Relaxed point defects in Cr3Li3Mg2Si4O16 (C2/m)

Each is one defect in a periodic cell, named by the atoms that it adds and removes. Nearby atoms may have rearranged, and its site needn't be the most stable one. Unless it was free, the lattice is the bulk crystal's, which may come from another functional.

One O vacancy (Cr12Li12Mg8O63Si16, net moment 12 μB), relaxed in r2SCAN+U:
111
Lattice="-6.4801 0 -9.0898 3.2706 -5.7574 -9.112 -6.5412 0 18.2241" pbc="T T T"
Si -3.197 -5.731 -16.469
O -3.148 -5.683 -14.876
Mg -2.6 -4.268 -13.519
O -1.557 -5.692 -12.502
O -4.169 -4.233 -12.39
Si 0.019 -5.721 -12.1
Si -4.885 -2.853 -12.023
O 0.047 -5.746 -10.269
O -2.417 -4.144 -10.251
O -4.886 -2.864 -10.219
Cr -4.031 -4.33 -9.138
Cr -4.042 -1.454 -9.092
O -3.173 -2.925 -8.094
O -3.257 -5.752 -7.959
O 1.703 -5.739 -8.013
O -5.713 -4.371 -8.019
O -0.772 -4.187 -7.983
O -5.717 -1.364 -7.988
Si -1.576 -2.857 -7.585
Si -6.486 -5.729 -7.381
Li 0.091 -5.726 -6.682
Li -4.862 -2.931 -6.658
Si -3.254 -5.724 -6.15
O -1.824 -2.446 -6.027
O -6.491 -5.729 -5.793
O -1.677 -5.682 -5.74
O -4.02 -4.375 -5.746
O 0.791 -4.165 -5.741
O -6.566 -2.855 -5.739
O -4.109 -1.422 -5.641
Li -8.114 -5.642 -4.512
Mg -0.784 -4.35 -4.455
Mg -5.71 -4.286 -4.529
Mg -5.722 -1.422 -4.508
Li -3.351 -2.944 -4.392
O -7.371 -1.484 -3.364
O -2.469 -1.318 -3.377
O -4.826 -5.726 -3.344
O -2.475 -4.357 -3.337
O -7.365 -4.182 -3.308
O -4.894 -2.875 -3.289
O 0.016 -2.86 -3.329
Si -3.255 -5.71 -2.954
Si -8.148 -2.824 -2.934
Li -6.624 -5.71 -2.387
Li -1.761 -2.825 -2.402
Li -6.613 -0.034 -2.381
Si 0.006 -5.753 -1.704
Si -4.897 -2.91 -1.702
O -8.199 -2.744 -1.174
O -3.243 -5.727 -1.132
O -0.769 -4.383 -1.069
O -5.607 -4.282 -1.078
O -3.31 -2.874 -1.069
O -5.701 -1.6 -1.099
O -0.785 -1.357 -1.06
O -8.181 -0.001 -1.059
Cr -4.89 -5.75 0.008
Cr -7.274 -4.333 0.041
Cr -2.456 -4.304 0.013
Cr -9.726 -2.873 0.014
Cr -0.018 -2.862 0.012
Cr -7.296 -1.458 0.008
Cr -2.48 -1.433 0.026
Cr -4.878 -0.02 -0.007
O -1.572 -5.746 1.072
O -4.118 -4.291 1.12
O -1.642 -2.87 1.134
O -8.992 -1.348 1.106
O -8.976 -4.364 1.166
O -6.461 -2.884 1.165
O -4.067 -1.621 1.153
Si -4.886 -2.916 1.766
Li -3.099 -5.709 2.448
Li -8.183 -2.612 2.356
Si -1.659 -2.846 2.977
O -2.419 -1.486 3.35
O -2.433 -4.193 3.355
O -9.821 -2.867 3.391
O -4.96 -2.903 3.36
O -7.295 -1.32 3.38
O -4.86 -5.744 3.475
Mg -4.087 -1.427 4.542
Mg -4.092 -4.275 4.593
Mg -8.984 -1.385 4.585
Li -1.671 -0.05 4.58
Li -6.495 -2.642 4.706
O -5.79 -4.351 5.727
O -3.241 -2.842 5.739
O -8.16 -2.838 5.763
O -10.645 -1.519 5.794
O -5.734 -1.296 5.794
O -3.29 -0.002 5.824
O -3.264 -5.697 5.861
Li -4.972 -2.856 6.684
Si -3.26 -5.748 7.445
Si -8.16 -2.84 7.363
O -6.578 -2.865 8.006
O -8.92 -1.479 8.018
O -4.028 -1.363 8.032
O -4.028 -4.373 8.054
O -11.459 -0.032 8.08
Cr -5.707 -4.313 9.103
Cr -5.68 -1.425 9.072
O -7.319 -1.495 10.106
O -4.894 -2.864 10.238
O -9.596 -0.363 10.451
Si -9.279 -0.921 12.03
Si -4.924 -2.852 12.071
O -5.689 -1.502 12.46
Mg -7.209 -1.367 13.807
